Relaxed point defects in ZnSnN2 (Pna21)

Each is one defect in a periodic cell, named by the atoms that it adds and removes. Nearby atoms may have rearranged, and its site needn't be the most stable one. Unless it was free, the lattice is the bulk crystal's, which may come from another functional.

N in place of one Zn atom (N33Sn16Zn15, charge -3), loosely relaxed in r2SCAN+rVV10:
64
Lattice="-5.8305 -6.7124 5.4593 5.8305 -6.7124 5.4593 -5.8305 6.7124 5.4593" pbc="T T T"
N 0.455 -2.535 2.079
Sn -0.5 -0.815 2.751
N -3.34 -5.868 4.808
N 2.443 -5.839 4.839
N -0.452 -4.187 4.822
N -3.189 -2.46 4.76
N -0.424 -0.815 4.809
N -3.335 0.829 4.802
Sn 3.525 -4.13 5.448
Sn -2.354 2.53 5.449
Sn -5.274 -5.951 5.486
Sn 0.528 -5.86 5.503
Sn -2.398 -4.15 5.512
Zn 0.467 -2.52 5.494
Zn -2.377 -0.846 5.527
Zn -5.3 4.1 5.484
Sn -5.24 0.736 5.598
N -5.747 -2.331 6.453
N 0.503 -9.248 7.532
N -2.455 -7.549 7.529
N 3.412 -7.512 7.502
N 3.412 -4.181 7.525
N 0.481 -2.52 7.539
N -2.444 2.531 7.512
N 0.516 -5.883 7.596
N -5.328 -5.828 7.555
N -2.345 -4.19 7.576
N -2.402 -0.821 7.558
N -5.345 0.788 7.651
Zn -6.234 -3.999 8.073
Sn -3.592 -2.52 8.143
Sn -3.441 -9.232 8.21
Sn 2.452 -9.216 8.222
Sn -0.501 -7.57 8.172
Zn 2.465 -5.858 8.201
Zn -3.352 -5.821 8.186
Zn -0.447 -4.201 8.244
Sn -6.285 -1.058 8.222
Sn -0.492 -0.815 8.246
Zn -6.311 2.465 8.249
Zn -3.365 0.829 8.269
N -0.671 -11.472 9.972
N -3.363 -5.818 10.216
N -6.253 -4.146 10.21
N -3.443 -9.216 10.275
N -0.609 -7.539 10.286
N -0.387 -4.308 10.294
N -9.197 -2.511 10.267
N -3.298 -2.49 10.31
N -0.393 -0.984 10.313
N -6.309 -0.826 10.369
N -0.509 -8.906 10.79
Sn -5.289 -5.834 10.903
Sn -2.335 -4.17 10.934
Zn -5.252 -2.474 10.92
Zn -8.229 -0.828 10.931
Zn -2.382 -0.794 10.901
Zn -2.584 -7.505 10.984
N -2.476 -7.482 12.989
N -5.298 -5.879 12.954
N -2.402 -4.199 13.001
Sn -3.398 -9.196 13.647
Zn -6.282 -4.208 13.61
Zn -3.376 -5.848 13.679

N in place of one Zn atom (N33Sn16Zn15, charge -2, atomic moments summing to 0.7 μB), loosely relaxed in r2SCAN+rVV10:
64
Lattice="-5.8305 -6.7124 5.4593 5.8305 -6.7124 5.4593 -5.8305 6.7124 5.4593" pbc="T T T"
N 0.47 -2.532 2.078
Sn -0.506 -0.83 2.749
N -3.34 -5.872 4.809
N 2.439 -5.863 4.829
N -0.464 -4.197 4.831
N -3.214 -2.457 4.773
N -0.425 -0.82 4.81
N -3.326 0.835 4.792
Sn -2.35 2.536 5.445
Sn -5.277 -5.961 5.476
Sn 0.52 -5.874 5.489
Sn 3.507 -4.17 5.45
Sn -2.417 -4.147 5.516
Zn 0.471 -2.526 5.489
Zn -2.378 -0.843 5.519
Zn -5.3 4.109 5.486
Sn -5.229 0.792 5.571
N -5.82 -2.313 6.513
N -2.449 -7.543 7.523
N 3.401 -7.52 7.507
N 3.416 -4.188 7.534
N 0.49 -2.524 7.531
N -2.419 2.534 7.508
N -5.318 -5.855 7.551
N 0.492 -5.878 7.581
N -2.407 -4.153 7.588
N -2.417 -0.828 7.55
N -5.311 0.854 7.627
Zn -6.266 -4.123 8.073
Sn -3.424 -9.233 8.212
Sn 2.442 -9.223 8.232
Sn -0.501 -7.579 8.167
Zn 2.454 -5.864 8.201
Zn -3.357 -5.83 8.194
Zn -0.47 -4.186 8.228
Sn -3.6 -2.487 8.208
Sn -6.225 -0.961 8.184
Sn -0.501 -0.835 8.237
Zn -3.336 0.841 8.251
Zn -6.307 2.499 8.259
N -0.635 -11.405 10.011
N -3.354 -5.839 10.23
N -6.25 -4.149 10.174
N -3.422 -9.227 10.281
N -0.571 -7.521 10.286
N -0.398 -4.282 10.272
N -9.196 -2.508 10.266
N -3.31 -2.508 10.332
N -0.412 -0.982 10.304
N -6.305 -0.852 10.315
N -0.498 -8.86 10.786
Sn -5.288 -5.839 10.904
Sn -2.336 -4.181 10.947
Zn -5.264 -2.497 10.923
Zn -8.233 -0.83 10.921
Zn -2.383 -0.816 10.915
Zn -2.594 -7.514 10.998
N -2.422 -7.501 13.011
N -5.295 -5.897 12.958
N -2.398 -4.204 13.013
N -5.331 -2.539 12.979
Zn -6.269 -4.218 13.617
Sn -3.394 -9.202 13.65
Zn -3.367 -5.855 13.686

N in place of one Sn atom (N33Sn15Zn16, charge +1), loosely relaxed in r2SCAN+rVV10:
64
Lattice="-5.8305 -6.7124 5.4593 5.8305 -6.7124 5.4593 -5.8305 6.7124 5.4593" pbc="T T T"
Sn -0.487 -0.839 2.743
N -3.98 -5.902 4.81
N -0.606 -4.243 4.792
N -3.407 -2.492 4.801
N -0.5 -0.965 4.846
N -3.362 0.822 4.795
Sn 3.56 -4.351 5.442
Sn 0.476 -5.85 5.502
Sn -2.584 -4.243 5.454
Zn 0.455 -2.588 5.484
Zn -5.244 -2.418 5.524
Zn -2.399 -0.852 5.49
Sn -5.313 0.888 5.456
Sn -2.384 2.509 5.494
Zn -5.273 4.32 5.465
N 0.476 -9.21 7.54
N -2.441 -7.566 7.49
N 3.411 -7.542 7.481
N -2.437 -4.217 7.51
N 3.442 -4.233 7.497
N -5.354 -2.492 7.517
N 0.475 -2.521 7.536
N -5.354 0.867 7.53
N -5.347 4.184 7.492
N 0.497 -5.849 7.573
N -2.438 -0.84 7.552
N -2.408 2.496 7.582
Sn -0.454 -0.751 8.049
Sn -3.421 -9.245 8.227
Sn 2.415 -9.203 8.196
Sn -0.515 -7.533 8.213
Zn -3.344 -5.896 8.202
Zn 2.462 -5.88 8.207
N -5.298 -5.832 8.225
Zn -6.306 -4.161 8.196
Zn -0.498 -4.174 8.199
Sn -3.412 -2.536 8.22
Sn -6.344 -0.809 8.214
Zn -3.415 0.826 8.185
Zn -6.317 2.529 8.209
N -9.226 -2.544 10.237
N -0.195 -0.354 10.221
N -3.424 0.807 10.225
N 0.493 -12.574 10.329
N -0.162 -11.379 10.27
N -3.3 -9.339 10.302
N -0.463 -7.566 10.285
N -3.232 -5.896 10.292
N -6.31 -4.07 10.282
N -0.431 -4.082 10.253
N -3.345 -2.481 10.292
N -6.381 -0.799 10.289
Sn -5.291 -5.872 10.547
Zn -5.344 -2.466 10.947
Zn -8.313 -0.933 10.942
Zn -2.447 -0.787 10.934
Zn -2.412 -7.594 10.956
Sn -2.363 -4.184 10.965
N -5.333 -5.841 12.74
N -2.451 -7.556 13.007
N -2.44 -4.202 13.05
Zn -3.476 -5.892 13.434
Zn -6.242 -4.233 13.443
Sn -3.405 -9.274 13.625

N in place of one Sn atom (N33Sn15Zn16, charge -1), loosely relaxed in r2SCAN+rVV10:
64
Lattice="-5.8305 -6.7124 5.4593 5.8305 -6.7124 5.4593 -5.8305 6.7124 5.4593" pbc="T T T"
Sn -0.466 -0.758 2.472
N -0.453 -0.798 4.595
N -0.541 -4.192 4.783
N -3.394 -2.499 4.814
N -3.391 0.821 4.761
N -3.701 -5.847 5.088
Sn 3.524 -4.241 5.416
Zn 0.444 -2.484 5.405
Zn -2.374 -0.832 5.407
Sn -2.41 2.504 5.437
Zn -5.342 4.168 5.428
Sn 0.491 -5.846 5.477
Zn -5.362 -2.579 5.465
Sn -5.314 0.802 5.489
Sn -2.45 -4.165 5.565
N -4.897 -5.992 5.734
N -4.966 -5.886 7.079
N 0.465 -2.481 7.446
N -2.426 -0.794 7.443
N -2.422 -7.564 7.536
N 3.36 -7.523 7.489
N 0.471 -5.856 7.547
N 3.428 -4.21 7.511
N -5.339 -2.475 7.52
N -2.426 2.524 7.498
N -5.341 4.183 7.485
N -2.377 -4.111 7.616
N -5.351 0.862 7.561
Zn -6.317 -4.093 8.133
Sn -3.421 -9.247 8.228
Sn 2.411 -9.223 8.203
Sn -0.485 -7.567 8.228
Zn 2.426 -5.861 8.183
Zn -3.252 -5.834 8.205
Zn -0.433 -4.139 8.231
Sn -3.398 -2.432 8.243
Sn -6.368 -0.807 8.209
Zn -3.381 0.849 8.169
Zn -6.335 2.541 8.198
Sn -0.523 -0.82 8.319
N -0.447 -10.837 10.192
N -3.377 -5.876 10.225
N -6.307 -4.226 10.164
N -9.223 -2.519 10.22
N -0.74 -1.216 10.244
N -3.428 0.845 10.214
N -3.426 -9.256 10.293
N -0.494 -7.574 10.295
N -0.469 -4.26 10.262
N -3.518 -2.546 10.301
N -6.388 -0.806 10.284
Zn -2.452 -7.564 10.928
Sn -5.319 -5.898 10.902
Sn -2.405 -4.173 10.932
Zn -5.422 -2.528 10.924
Zn -2.505 -0.83 10.903
Zn -8.308 -0.887 10.98
N -2.486 -7.489 13.011
N -5.387 -5.875 12.964
N -2.466 -4.234 13.033
N -5.351 -2.519 12.953
Sn -3.443 -9.232 13.6
Zn -3.534 -5.863 13.742
Zn -6.297 -4.209 13.707

N in place of one Sn atom (N33Sn15Zn16, charge -3), loosely relaxed in r2SCAN+rVV10:
64
Lattice="-5.8305 -6.7124 5.4593 5.8305 -6.7124 5.4593 -5.8305 6.7124 5.4593" pbc="T T T"
Sn -0.499 -0.822 2.674
N 2.481 -5.867 4.79
N -0.36 -4.136 4.791
N -0.537 -0.92 4.777
N -3.346 0.835 4.779
N -3.327 -2.649 4.867
N -5.161 -5.939 5.134
Sn 3.529 -4.192 5.431
Zn -5.326 4.264 5.435
Sn 0.565 -5.823 5.485
Sn -2.342 -4.462 5.502
Zn -5.291 -2.622 5.465
Zn 0.491 -2.475 5.481
Zn -2.409 -0.915 5.463
Sn -5.269 0.827 5.499
Sn -2.426 2.556 5.485
N 0.523 -9.217 7.522
N 3.368 -7.557 7.512
N -2.4 -7.547 7.55
N 3.407 -4.188 7.521
N -5.343 -2.501 7.511
N 0.506 -2.497 7.5
N -2.482 -0.808 7.474
N -2.471 2.531 7.536
N -5.331 4.198 7.484
N 0.503 -5.86 7.557
N -2.356 -4.15 7.61
N -5.328 0.86 7.565
Sn -3.42 -9.214 8.246
Sn -0.458 -7.563 8.246
Zn 2.459 -5.868 8.193
N -5.277 -5.824 8.234
Zn -3.312 -5.839 8.225
Zn -6.31 -4.162 8.166
Zn -0.43 -4.148 8.231
Sn -3.399 -2.5 8.21
Sn -6.307 -0.826 8.217
Sn -0.53 -0.806 8.192
Zn -3.372 0.845 8.213
Zn -6.281 2.54 8.235
Sn 2.443 -9.258 8.266
N -10.083 0.699 9.901
N -0.506 -10.737 10.089
N -0.707 -1.156 10.151
N -3.391 -9.2 10.305
N -0.407 -7.568 10.305
N -3.258 -5.871 10.342
N -0.385 -4.213 10.27
N -6.362 -4.076 10.266
N -3.479 -2.539 10.278
N -9.181 -2.41 10.275
N -6.25 -0.807 10.281
Sn -5.334 -5.859 10.588
Zn -2.371 -7.567 10.928
Sn -2.335 -4.132 10.908
Zn -2.442 -0.848 10.911
Zn -5.354 -2.512 10.964
Zn -8.158 -0.779 10.995
N -5.432 -5.871 12.76
N -2.414 -7.53 13.001
N -2.4 -4.209 13.002
Zn -3.514 -5.869 13.291
Zn -6.297 -4.226 13.605
Sn -3.413 -9.213 13.657

N in place of one Sn atom (N33Sn15Zn16, charge -2, atomic moments summing to 0.7 μB), loosely relaxed in r2SCAN+rVV10:
64
Lattice="-5.8305 -6.7124 5.4593 5.8305 -6.7124 5.4593 -5.8305 6.7124 5.4593" pbc="T T T"
Sn -0.506 -0.823 2.679
N 2.455 -5.879 4.781
N -0.386 -4.152 4.769
N -3.373 -2.56 4.831
N -0.542 -0.931 4.787
N -3.371 0.823 4.769
N -4.901 -5.944 5.24
Sn 3.553 -4.232 5.419
Zn -5.345 4.256 5.431
Sn 0.549 -5.835 5.493
Sn -2.329 -4.224 5.506
Zn -5.332 -2.62 5.459
Zn 0.51 -2.47 5.477
Zn -2.411 -0.87 5.472
Sn -5.295 0.83 5.483
Sn -2.425 2.513 5.488
N 0.49 -9.207 7.51
N -2.427 -7.544 7.515
N 3.37 -7.545 7.493
N 3.409 -4.206 7.505
N -5.36 -2.496 7.508
N 0.482 -2.503 7.496
N -2.47 -0.812 7.489
N -5.347 0.861 7.55
N -2.465 2.523 7.542
N -5.348 4.195 7.482
N 0.484 -5.851 7.559
N -2.391 -4.155 7.587
Sn -3.437 -9.227 8.234
Sn 2.414 -9.224 8.222
Sn -0.485 -7.55 8.233
Zn 2.455 -5.867 8.183
Zn -3.338 -5.847 8.214
Zn -6.32 -4.164 8.17
Zn -0.445 -4.147 8.232
Sn -3.426 -2.483 8.215
Sn -6.333 -0.822 8.2
Sn -0.51 -0.783 8.199
Zn -3.384 0.842 8.207
Zn -6.3 2.54 8.198
N -5.294 -5.825 8.259
N -0.446 -10.829 10.119
N -9.767 0.743 10.056
N -9.221 -2.497 10.25
N -0.61 -1.028 10.188
N -3.379 -9.235 10.294
N -0.435 -7.57 10.292
N -3.26 -5.882 10.323
N -0.424 -4.201 10.264
N -6.36 -4.076 10.271
N -3.455 -2.522 10.282
N -6.313 -0.785 10.271
Sn -5.331 -5.863 10.588
Zn -2.389 -7.579 10.93
Sn -2.365 -4.151 10.928
Zn -2.397 -0.836 10.897
Zn -5.36 -2.501 10.953
Zn -8.155 -1.002 10.997
N -5.412 -5.863 12.77
N -2.441 -7.546 12.998
N -2.426 -4.201 13.021
Zn -3.514 -5.877 13.318
Sn -3.426 -9.247 13.633
Zn -6.285 -4.235 13.623

Zn in place of one N atom (N31Sn16Zn17, charge +1), loosely relaxed in r2SCAN+rVV10:
64
Lattice="-5.8305 -6.7124 5.4593 5.8305 -6.7124 5.4593 -5.8305 6.7124 5.4593" pbc="T T T"
Sn -0.479 -0.896 2.788
N -3.277 -2.485 4.691
N 2.498 -5.859 4.771
N -3.378 -5.833 4.808
N -0.441 -4.161 4.756
N -3.367 0.845 4.811
N -0.46 -0.823 4.853
Sn 0.54 -5.852 5.4
Sn -5.282 -5.876 5.524
Sn -2.358 -4.173 5.489
Sn 3.398 -4.173 5.504
Zn 0.483 -2.511 5.502
Zn -2.409 -0.822 5.499
Sn -5.309 0.85 5.495
Sn -2.433 2.541 5.545
Zn -5.34 4.214 5.48
Zn -5.679 -2.972 6.942
N -2.503 -7.546 7.489
N 3.449 -7.477 7.483
N 0.562 -5.837 7.475
N 0.476 -2.496 7.529
N -2.458 -0.883 7.53
N -5.347 4.163 7.519
N 0.48 -9.184 7.601
N -5.351 -5.88 7.601
N -2.262 -4.296 7.551
N 3.366 -4.177 7.581
N -5.36 0.813 7.562
N -2.437 2.506 7.613
Sn 2.51 -9.199 8.06
Sn -0.562 -7.426 8.082
Sn -3.427 -2.651 8.144
Sn -3.428 -9.225 8.242
Zn -3.38 -5.852 8.21
Zn 2.42 -5.894 8.228
Zn -0.387 -4.186 8.203
Sn -6.47 -0.874 8.156
Sn -0.536 -0.841 8.225
Zn -3.406 0.782 8.195
Zn -6.306 2.489 8.189
Zn -6.587 -4.605 8.474
Zn 0.609 -9.069 10.137
N -0.519 -7.475 10.173
N -3.381 -5.87 10.24
N -0.418 -4.173 10.243
N -3.391 -9.201 10.306
N -6.305 -4.194 10.349
N -9.223 -2.494 10.299
N -3.377 -2.506 10.266
N -6.32 -0.823 10.269
N -0.46 -0.807 10.293
N -0.396 -10.767 10.551
Sn -2.365 -4.198 10.882
Zn -5.328 -2.481 10.906
Zn -8.268 -0.814 10.912
Zn -2.41 -0.827 10.893
Zn -2.439 -7.527 10.959
Sn -5.276 -5.88 11.011
N -2.404 -4.211 12.95
N -2.619 -7.417 12.983
N -5.406 -5.821 13.074
Zn -6.33 -4.154 13.626
Sn -3.438 -9.164 13.69
Zn -3.455 -5.782 13.699

Zn in place of one N atom (N31Sn16Zn17, charge -1), loosely relaxed in r2SCAN+rVV10:
64
Lattice="-5.8305 -6.7124 5.4593 5.8305 -6.7124 5.4593 -5.8305 6.7124 5.4593" pbc="T T T"
Sn -0.587 -0.868 2.746
N 2.456 -5.894 4.796
N -0.456 -4.228 4.77
N -3.436 -2.564 4.825
N -3.395 0.817 4.771
N -0.563 -0.953 4.89
Sn -5.321 -5.881 5.38
Sn -2.407 -4.253 5.428
Sn 3.458 -4.206 5.435
Zn -5.379 4.238 5.449
Sn 0.533 -5.878 5.495
Zn -5.385 -2.56 5.453
Zn 0.479 -2.56 5.461
Zn -2.489 -0.881 5.482
Sn -5.329 0.83 5.454
Sn -2.465 2.504 5.514
N 3.29 -7.626 7.481
N -2.434 -7.534 7.509
N 3.399 -4.198 7.527
N -2.252 -4.125 7.489
N 0.503 -2.542 7.486
N -5.409 -2.383 7.485
N -2.537 -0.864 7.513
N -5.343 0.898 7.518
N -5.394 4.145 7.489
N 0.499 -5.895 7.56
N -2.491 2.514 7.565
Zn -5.105 -5.531 7.792
Sn -0.556 -0.858 8.065
Sn 2.359 -9.281 8.22
Sn -3.477 -9.209 8.2
Sn -0.477 -7.604 8.19
Zn 2.469 -5.911 8.188
Zn -0.377 -4.178 8.212
Sn -3.474 -2.597 8.174
Sn -6.364 -0.72 8.222
Zn -3.413 0.817 8.214
Zn -6.318 2.527 8.207
Zn -2.887 -5.793 8.373
Zn -6.503 -3.775 8.363
N -0.489 -10.884 10.108
N -0.501 -0.858 10.127
N -9.186 0.799 10.101
N -0.457 -4.186 10.239
N -3.412 -2.537 10.245
N -3.402 -9.235 10.267
N -0.474 -7.573 10.25
N -3.271 -5.911 10.337
N -6.367 -4.144 10.307
N -9.243 -2.509 10.28
N -6.308 -0.838 10.285
Sn -5.326 -5.915 10.726
Zn -5.332 -2.512 10.927
Zn -2.403 -0.866 10.894
Zn -8.279 -0.825 10.908
Zn -2.403 -7.612 10.955
Sn -2.381 -4.166 10.971
N -5.382 -5.89 12.839
N -5.387 -2.57 12.944
N -2.445 -7.561 12.97
N -2.435 -4.216 13.022
Zn -3.463 -5.89 13.546
Zn -6.345 -4.25 13.554
Sn -3.439 -9.213 13.673

Sn in place of one N atom (N31Sn17Zn16, charge +1), loosely relaxed in r2SCAN+rVV10:
64
Lattice="-5.8305 -6.7124 5.4593 5.8305 -6.7124 5.4593 -5.8305 6.7124 5.4593" pbc="T T T"
Sn -0.622 -0.97 2.806
N 2.46 -5.891 4.8
N -0.453 -4.222 4.766
N -3.435 -2.561 4.83
N -3.403 0.816 4.759
N -0.546 -0.924 4.912
Sn -5.332 -5.914 5.104
Sn -2.393 -4.24 5.426
Sn 3.447 -4.197 5.438
Sn -5.334 0.822 5.45
Zn -5.371 4.212 5.445
Sn 0.531 -5.881 5.487
Zn 0.492 -2.569 5.45
Zn -5.386 -2.545 5.456
Zn -2.508 -0.868 5.465
Sn -2.483 2.493 5.512
N 3.303 -7.617 7.497
N -2.441 -7.527 7.508
N 3.399 -4.203 7.532
N -2.299 -4.13 7.506
N 0.493 -2.568 7.468
N -5.411 -2.413 7.502
N -2.537 -0.836 7.487
N -5.334 0.888 7.513
N -5.386 4.141 7.487
N 0.491 -5.898 7.552
N -2.492 2.517 7.556
Sn -5.091 -5.509 7.664
Sn -0.574 -0.902 8.042
Sn 2.357 -9.287 8.225
Sn -3.466 -9.215 8.204
Sn -0.461 -7.616 8.183
Zn 2.448 -5.904 8.186
Zn -0.384 -4.19 8.206
Sn -3.46 -2.534 8.185
Sn -6.364 -0.717 8.216
Zn -3.412 0.834 8.222
Zn -6.307 2.506 8.203
Zn -2.726 -5.819 8.463
Zn -6.592 -3.68 8.454
N -0.5 -10.86 10.102
N -0.532 -0.916 10.106
N -9.146 0.798 10.092
N -0.488 -7.574 10.245
N -0.468 -4.199 10.23
N -3.419 -2.529 10.247
N -3.404 -9.229 10.265
N -6.359 -4.166 10.343
N -9.238 -2.51 10.276
N -6.309 -0.842 10.276
N -3.309 -5.89 10.355
Zn -2.409 -7.612 10.948
Sn -5.33 -5.909 10.861
Zn -5.331 -2.5 10.925
Zn -2.423 -0.858 10.906
Zn -8.266 -0.834 10.906
Sn -2.379 -4.142 10.977
N -5.376 -5.901 12.942
N -5.376 -2.573 12.933
N -2.442 -7.573 12.956
N -2.423 -4.208 13.021
Zn -3.402 -5.895 13.535
Zn -6.37 -4.216 13.545
Sn -3.456 -9.208 13.669

Sn in place of one N atom (N31Sn17Zn16, charge +3), loosely relaxed in r2SCAN+rVV10:
64
Lattice="-5.8305 -6.7124 5.4593 5.8305 -6.7124 5.4593 -5.8305 6.7124 5.4593" pbc="T T T"
Sn -0.462 -0.929 2.792
N -3.289 -2.493 4.693
N -3.375 -5.843 4.809
N -0.435 -4.177 4.756
N -3.356 0.839 4.801
N -0.467 -0.843 4.853
Sn -5.272 -5.917 5.537
Sn 0.552 -5.838 5.451
Sn -2.358 -4.175 5.472
Sn 3.377 -4.2 5.465
Zn 0.482 -2.52 5.499
Zn -2.415 -0.834 5.486
Sn -5.3 0.83 5.466
Sn -2.454 2.54 5.537
Zn -5.346 4.191 5.464
Sn -5.829 -2.849 6.963
N -2.487 -7.536 7.501
N 3.469 -7.459 7.482
N 0.582 -5.807 7.513
N -2.3 -4.28 7.541
N 0.473 -2.502 7.521
N -2.46 -0.879 7.523
N -5.326 0.857 7.541
N -5.325 4.159 7.497
N 0.499 -9.165 7.636
N -5.33 -5.921 7.609
N 3.472 -4.108 7.562
N -2.453 2.506 7.606
Sn 2.553 -9.189 8.05
Sn -0.557 -7.398 8.096
Sn -3.417 -9.215 8.24
Zn -3.378 -5.856 8.219
Zn 2.45 -5.889 8.235
Zn -0.41 -4.169 8.208
Sn -3.342 -2.628 8.211
Sn -0.528 -0.84 8.219
Zn -3.389 0.782 8.2
Zn -6.279 2.537 8.192
Sn -6.603 -0.568 8.268
Zn -6.583 -4.747 8.544
Zn 0.591 -9.181 9.911
N -0.5 -7.53 10.2
N -3.371 -5.885 10.239
N -0.425 -4.195 10.237
N -3.339 0.82 10.233
N -3.389 -9.209 10.306
N -9.224 -2.49 10.296
N -3.372 -2.522 10.302
N -6.322 -0.814 10.304
N -0.461 -0.822 10.282
N -6.306 -4.205 10.376
N -0.386 -10.772 10.641
Zn -2.436 -7.537 10.943
Sn -2.356 -4.23 10.906
Zn -5.324 -2.493 10.885
Zn -8.298 -0.824 10.949
Zn -2.39 -0.838 10.905
Sn -5.262 -5.914 10.999
N -2.667 -7.393 12.976
N -2.386 -4.223 12.971
N -5.414 -5.824 13.057
Zn -6.343 -4.146 13.414
Sn -3.454 -9.158 13.698
Zn -3.512 -5.745 13.712

Sn in place of one N atom (N31Sn17Zn16, charge +5), loosely relaxed in r2SCAN+rVV10:
64
Lattice="-5.8305 -6.7124 5.4593 5.8305 -6.7124 5.4593 -5.8305 6.7124 5.4593" pbc="T T T"
Sn -0.33 -0.934 2.549
Zn -1.67 0.692 3.96
N -0.451 -4.122 4.722
N -0.453 -0.744 4.691
N 2.465 -5.826 4.773
N -3.383 -2.467 4.775
N -3.358 0.972 4.828
Zn -5.326 -2.468 5.081
Sn -5.25 -5.847 5.366
Sn 0.517 -5.801 5.396
Sn -2.369 -4.143 5.432
Sn 3.432 -4.135 5.384
Zn 0.485 -2.485 5.431
Sn -5.316 0.89 5.419
Zn -5.307 4.219 5.37
Zn -2.519 -0.921 5.606
Sn -2.453 2.728 5.574
N -5.232 4.108 7.411
N 0.521 -9.175 7.504
N -2.433 -7.493 7.471
N -5.283 -5.795 7.476
N 0.44 -5.777 7.463
N -2.414 -4.143 7.506
N 3.485 -4.107 7.504
N 0.472 -2.466 7.457
N -5.286 0.858 7.496
N 3.484 -7.407 7.559
N -2.462 -0.791 7.552
N -2.351 2.569 7.595
Zn 2.299 -5.759 7.968
Sn -6.11 -3.925 8.03
Sn -0.5 -7.483 8.131
Sn -3.347 -9.169 8.231
Sn 2.479 -9.144 8.151
Zn -3.303 -5.829 8.175
Zn -0.466 -4.117 8.165
Sn -0.494 -0.801 8.203
Sn -6.387 -0.692 8.213
Zn -3.363 0.906 8.193
Zn -6.277 2.542 8.167
Sn -3.344 -2.493 8.259
N -6.363 -4.299 10.133
N -0.45 -7.508 10.216
N -3.297 -5.811 10.198
N -0.428 -4.139 10.186
N -9.206 -2.385 10.207
N -6.294 -0.822 10.25
N -9.153 0.895 10.189
N -0.436 -10.859 10.267
N -3.392 -9.142 10.284
N -3.379 -2.452 10.305
N -0.47 -0.808 10.274
Zn -2.377 -7.493 10.879
Sn -2.335 -4.137 10.925
Zn -8.252 -0.753 10.907
Zn -2.407 -0.745 10.915
Sn -5.158 -5.884 10.975
Zn -5.287 -2.418 10.961
N -2.429 -7.481 12.908
N -5.304 -5.837 13.012
N -2.373 -4.126 12.982
Sn -3.437 -9.134 13.613
Zn -3.344 -5.784 13.635
Zn -6.235 -4.145 13.626

Sn in place of one N atom (N31Sn17Zn16, charge -1), relaxed in r2SCAN+rVV10:
64
Lattice="-5.8305 -6.7124 5.4593 5.8305 -6.7124 5.4593 -5.8305 6.7124 5.4593" pbc="T T T"
Sn -0.538 -0.936 2.764
N -3.328 -2.487 4.633
N -3.417 -5.82 4.82
N -0.483 -4.153 4.785
N -0.488 -0.864 4.823
N -3.412 0.8 4.807
Sn -5.349 -5.845 5.51
Sn 0.523 -5.811 5.479
Sn 3.419 -4.203 5.455
Sn -2.42 -4.136 5.491
Zn 0.475 -2.514 5.506
Zn -2.444 -0.86 5.482
Sn -5.349 0.771 5.486
Sn -2.488 2.509 5.502
Zn -5.347 4.182 5.461
Sn -5.539 -2.766 7.236
N -2.555 -7.536 7.486
N 3.391 -7.502 7.482
N 0.489 -5.856 7.523
N 3.212 -4.286 7.515
N 0.485 -2.497 7.531
N -2.333 -0.772 7.522
N -5.367 0.955 7.549
N -2.506 2.529 7.548
N -5.374 4.156 7.495
N -5.377 -5.999 7.572
N -2.302 -4.22 7.562
Sn 2.415 -9.216 8.032
Sn -0.597 -7.491 8.049
Sn -3.467 -9.22 8.229
Zn 2.356 -5.938 8.238
Zn -3.422 -5.818 8.182
Zn -0.405 -4.186 8.217
Sn -0.429 -0.786 8.221
Zn -3.42 0.817 8.186
Zn -6.333 2.558 8.217
Sn -3.236 -2.476 8.297
Sn -6.475 -0.635 8.297
Zn -6.607 -4.584 8.38
N -0.549 -11.01 10.061
N -0.564 -7.512 10.105
N -3.389 -5.874 10.211
N -0.432 -4.214 10.248
N -9.236 -2.504 10.246
N -3.395 0.831 10.215
N -3.411 -9.218 10.296
Zn 0.482 -9.234 10.305
N -6.367 -4.246 10.338
N -0.451 -0.846 10.283
N -3.335 -2.507 10.385
N -6.376 -0.764 10.378
Zn -5.374 -2.51 10.825
Zn -2.435 -7.541 10.934
Sn -5.305 -5.906 10.934
Sn -2.364 -4.238 10.929
Zn -8.345 -0.811 10.929
Zn -2.397 -0.792 10.919
N -5.404 -2.501 12.936
N -2.584 -7.427 12.98
N -5.333 -5.819 12.977
N -2.42 -4.219 12.982
Zn -6.382 -4.209 13.517
Sn -3.399 -9.209 13.637
Zn -3.463 -5.788 13.704

Sn in place of one N atom (N31Sn17Zn16, charge +2, atomic moments summing to 0.7 μB), loosely relaxed in r2SCAN+rVV10:
64
Lattice="-5.8305 -6.7124 5.4593 5.8305 -6.7124 5.4593 -5.8305 6.7124 5.4593" pbc="T T T"
Sn -0.466 -0.902 2.77
N -3.319 -2.485 4.704
N -3.375 -5.83 4.814
N -0.448 -4.164 4.776
N -0.461 -0.833 4.828
N -3.355 0.836 4.809
Sn -5.299 -5.909 5.482
Sn 0.548 -5.816 5.488
Sn -2.373 -4.156 5.496
Sn 3.397 -4.203 5.454
Zn 0.491 -2.507 5.495
Zn -2.408 -0.833 5.486
Sn -5.295 0.81 5.484
Sn -2.437 2.544 5.519
Zn -5.33 4.178 5.462
Sn -5.647 -2.746 7.031
N -2.503 -7.524 7.518
N 3.457 -7.465 7.49
N 0.551 -5.828 7.545
N 3.357 -4.185 7.54
N 0.485 -2.506 7.518
N -2.408 -0.827 7.528
N -5.33 4.172 7.499
N 0.48 -9.195 7.63
N -5.348 -5.877 7.565
N -2.291 -4.243 7.566
N -5.337 0.869 7.56
N -2.468 2.517 7.57
Sn 2.521 -9.187 8.062
Sn -0.562 -7.438 8.11
Sn -3.421 -9.216 8.242
Zn 2.418 -5.902 8.243
Zn -3.383 -5.826 8.209
Zn -0.399 -4.173 8.226
Sn -0.48 -0.825 8.206
Zn -3.394 0.807 8.207
Zn -6.284 2.547 8.213
Sn -3.275 -2.555 8.277
Sn -6.551 -0.607 8.335
Zn -6.637 -4.68 8.448
Zn 0.53 -9.278 9.988
N -0.504 -10.984 10.191
N -0.492 -7.552 10.215
N -3.363 -5.876 10.232
N -3.368 0.821 10.238
N -3.386 -9.206 10.306
N -6.303 -4.189 10.301
N -0.416 -4.213 10.256
N -9.213 -2.488 10.276
N -0.452 -0.862 10.274
N -3.357 -2.518 10.363
N -6.335 -0.795 10.385
Sn -2.344 -4.233 10.932
Zn -5.332 -2.493 10.923
Zn -2.383 -0.815 10.915
Zn -2.426 -7.534 10.955
Sn -5.27 -5.888 10.96
Zn -8.316 -0.812 10.961
N -2.612 -7.401 12.992
N -5.371 -5.829 13.007
N -2.382 -4.21 12.993
Zn -6.375 -4.225 13.557
Sn -3.433 -9.169 13.673
Zn -3.483 -5.753 13.706
